Relaxed surfaces of CdZn3O4 (I-42m)

Miller indices refer to the conventional cell with roughly a = 4.7 Å, c = 9.3 Å. A slab's termination, or an adsorbate's site, needn't be the most stable one. Unless it was free, the lattice is the bulk crystal's, which may come from another functional.

A (102) slab (7 Cd, 28 O and 21 Zn atoms), relaxed in r2SCAN+rVV10:
56
Lattice="4.6906 0 0 0 13.1598 0 0 0 24.5001" pbc="T T F"
O 1.488 6.491 7.228
O 1.067 3.318 7.309
Cd 2.211 1.579 7.403
O 1.22 9.766 7.412
O 1.183 12.937 7.36
Zn 2.143 4.801 7.604
Zn 2.141 8.178 7.566
Zn 2.137 11.369 7.622
Cd 0.011 6.479 8.843
Zn 0.004 9.768 8.939
O 3.631 11.417 8.854
Zn 0.024 13.055 8.92
Zn 0.022 3.147 8.954
O 3.487 4.686 8.998
O 3.464 8.248 8.983
O 3.626 1.516 9.057
O 1.304 3.158 10.483
Zn 2.37 1.498 10.601
Zn 2.365 4.807 10.633
Zn 2.356 8.081 10.622
O 1.11 9.617 10.606
O 1.083 13.158 10.608
O 1.271 6.433 10.685
Cd 2.364 11.399 10.655
O 3.65 8.069 12.108
O 3.45 1.354 12.243
Zn 0.035 6.413 12.222
Cd 0.028 3.129 12.25
O 3.45 4.903 12.257
Zn 0.036 9.708 12.25
Zn 0.035 13.004 12.278
O 3.65 11.348 12.392
Cd 2.364 8.018 13.845
O 1.271 12.984 13.815
Zn 2.365 1.45 13.867
Zn 2.37 4.759 13.9
O 1.083 6.259 13.892
O 1.11 9.8 13.894
Zn 2.356 11.336 13.878
O 1.304 3.099 14.017
O 3.626 4.741 15.443
O 3.487 1.571 15.502
Zn 0.022 3.11 15.546
O 3.464 11.169 15.517
Zn 0.024 6.362 15.58
O 3.631 8 15.646
Zn 0.004 9.648 15.562
Cd 0.011 12.938 15.657
Zn 2.143 1.456 16.896
Zn 2.137 8.048 16.879
Zn 2.141 11.239 16.934
Cd 2.211 4.678 17.097
O 1.183 6.48 17.14
O 1.22 9.651 17.088
O 1.067 2.94 17.191
O 1.488 12.926 17.272

A (110) slab (4 Cd, 16 O and 12 Zn atoms), relaxed in r2SCAN+rVV10 with the first 16 atoms held:
32
Lattice="5.6828 0 0 -1.8112 5.3864 0 0 0 26.1208" pbc="T T F"
O 2.941 1.971 10.507
Zn 2.841 0 10.639
Zn -0.906 2.693 10.639
O -0.806 4.664 10.771
Zn 0 0 12.297
O -0.115 1.962 12.297
Cd 1.936 2.693 12.297
O 1.975 4.87 12.297
O -0.806 4.664 13.823
Zn 2.841 0 13.956
Zn -0.906 2.693 13.956
O 2.941 1.971 14.088
Cd 0 0 15.614
O 0.04 2.177 15.614
Zn 1.936 2.693 15.614
O 1.821 4.655 15.614
O -0.738 4.615 7.174
O 2.986 1.938 7.429
Zn 2.65 0.116 7.569
Zn 4.606 2.838 7.569
Zn 1.953 2.681 8.925
Cd -1.809 5.385 8.931
O 0.069 2.157 8.999
O 1.849 4.633 8.999
O 2.944 1.969 17.153
Zn 2.837 0.004 17.293
Zn 4.772 2.696 17.293
O -0.8 4.66 17.436
Zn 5.491 0.138 18.661
O -0.085 1.97 18.902
Cd 1.829 2.77 18.853
O 1.977 4.839 18.902

A (001) slab (3 Cd, 12 O and 9 Zn atoms), relaxed in r2SCAN+rVV10:
24
Lattice="4.6906 0 0 0 4.6906 0 0 0 28.2235" pbc="T T F"
Zn 0 2.345 7.834
O 3.383 1.226 8.241
O 1.308 3.464 8.241
Cd 0 0 9.509
Zn 2.345 2.345 9.491
O 1.266 1.274 10.745
O 3.425 3.416 10.745
Zn 2.345 0 11.802
Zn 0 2.345 11.818
O 3.61 1.075 12.875
O 1.08 3.615 12.875
Zn 0 0 14.112
Cd 2.345 2.345 14.112
O 1.08 1.075 15.348
O 3.61 3.615 15.348
Zn 2.345 0 16.421
Zn 0 2.345 16.405
O 3.425 1.274 17.479
O 1.266 3.416 17.479
Cd 0 0 18.714
Zn 2.345 2.345 18.733
O 1.308 1.226 19.982
O 3.383 3.464 19.982
Zn 0 2.345 20.39

A (110) slab (6 Cd, 24 O and 18 Zn atoms), relaxed in r2SCAN+rVV10 with the first 16 atoms held:
48
Lattice="5.6828 0 0 -1.8112 5.3864 0 0 0 32.7543" pbc="T T F"
O -0.806 4.664 13.823
Zn 2.841 0 13.956
Zn -0.906 2.693 13.956
O 2.941 1.971 14.088
Cd 0 0 15.614
O 0.04 2.177 15.614
Zn 1.936 2.693 15.614
O 1.821 4.655 15.614
O 2.941 1.971 17.14
Zn 2.841 0 17.272
Zn -0.906 2.693 17.272
O -0.806 4.664 17.405
Zn 0 0 18.931
O -0.115 1.962 18.931
Cd 1.936 2.693 18.931
O 1.975 4.87 18.931
O -0.732 4.611 7.173
O 2.988 1.937 7.429
Zn 2.65 0.115 7.584
Zn 4.607 2.838 7.584
Cd 5.675 0.006 8.914
Zn 1.95 2.683 8.919
O 0.068 2.161 9.017
O 1.845 4.633 9.017
O 2.952 1.962 10.487
Zn -0.902 2.695 10.671
O -0.811 4.667 10.748
Zn 1.03 5.382 10.671
O -0.106 1.956 12.309
Cd 1.948 2.684 12.282
O 1.983 4.864 12.309
Zn -1.803 5.381 12.288
O -0.802 4.661 20.451
Zn 2.844 0.001 20.589
Zn 4.777 2.691 20.589
O 2.94 1.971 20.726
Cd 5.678 0.003 22.224
O 0.036 2.182 22.245
O 1.815 4.657 22.245
Zn 1.933 2.695 22.25
O 2.94 1.972 23.787
Zn 2.827 0.007 23.923
Zn 4.766 2.704 23.923
O -0.813 4.669 24.057
Zn 5.479 0.146 25.286
O -0.093 1.978 25.532
Cd 1.825 2.773 25.485
O 1.967 4.844 25.532

A (102) slab (11 Cd, 44 O and 33 Zn atoms), relaxed in r2SCAN+rVV10 with the first 26 atoms held:
88
Lattice="4.6906 0 0 0 13.1598 0 0 0 31.0791" pbc="T T F"
O 3.611 11.346 12.376
O 1.266 12.979 13.769
Zn 2.345 1.457 13.895
Zn 2.345 4.747 13.895
O 1.079 6.266 13.9
Cd 2.345 8.037 13.895
O 1.079 9.807 13.89
Zn 2.345 11.327 13.895
O 1.266 3.094 14.021
O 3.611 4.727 15.414
O 3.424 1.556 15.534
Zn 0 3.075 15.54
Zn 0 6.365 15.54
Zn 0 9.655 15.54
O 3.424 11.174 15.545
Cd 0 12.945 15.54
O 3.611 8.002 15.665
O 1.266 9.635 17.059
Zn 2.345 1.403 17.184
O 1.079 2.922 17.19
Cd 2.345 4.693 17.184
O 1.079 6.464 17.179
Zn 2.345 7.983 17.184
Zn 2.345 11.273 17.184
O 1.266 12.91 17.31
O 3.611 1.383 18.703
O 1.466 6.493 7.235
O 1.046 3.32 7.312
Cd 2.191 1.583 7.409
O 1.199 9.764 7.418
O 1.167 12.939 7.353
Zn 2.122 4.804 7.607
Zn 2.122 8.177 7.58
Zn 2.115 11.368 7.615
O 3.61 11.417 8.848
Cd 4.682 6.48 8.854
Zn 4.67 9.767 8.942
Zn 0 13.057 8.906
Zn 0.002 3.149 8.958
O 3.466 4.687 9
O 3.441 8.247 9
O 3.606 1.518 9.061
O 1.285 3.16 10.485
O 1.06 0.002 10.593
Zn 2.35 1.499 10.608
Zn 2.344 4.81 10.634
Zn 2.334 8.078 10.643
O 1.083 9.611 10.609
Cd 2.329 11.397 10.641
O 1.246 6.433 10.697
O 3.62 8.068 12.134
Cd 0.003 3.129 12.246
Zn 0.012 6.418 12.237
Zn 0.002 9.709 12.246
Zn 0 13 12.248
O 3.424 1.357 12.255
O 3.43 4.904 12.255
Zn 0.002 3.02 18.833
Zn 0.012 6.311 18.843
O 3.43 7.825 18.824
Cd 0.003 9.601 18.833
O 3.424 11.373 18.824
Zn 0 12.889 18.831
O 3.62 4.661 18.945
Cd 2.329 1.333 20.438
Zn 2.334 4.651 20.436
O 1.246 6.296 20.382
Zn 2.344 7.919 20.445
O 1.083 3.119 20.47
Zn 2.35 11.23 20.471
O 1.06 12.727 20.486
O 1.285 9.57 20.594
O 3.606 11.211 22.018
Zn 4.67 2.963 22.137
O 3.441 4.482 22.079
O 3.466 8.042 22.079
Zn 0.002 9.58 22.121
O 3.61 1.312 22.231
Cd 4.682 6.25 22.225
Zn 0 12.833 22.173
Zn 2.115 1.361 23.464
Zn 2.122 4.552 23.499
Zn 2.122 7.926 23.472
O 1.199 2.965 23.662
Cd 2.191 11.146 23.671
O 1.167 12.951 23.726
O 1.466 6.236 23.844
O 1.046 9.41 23.767
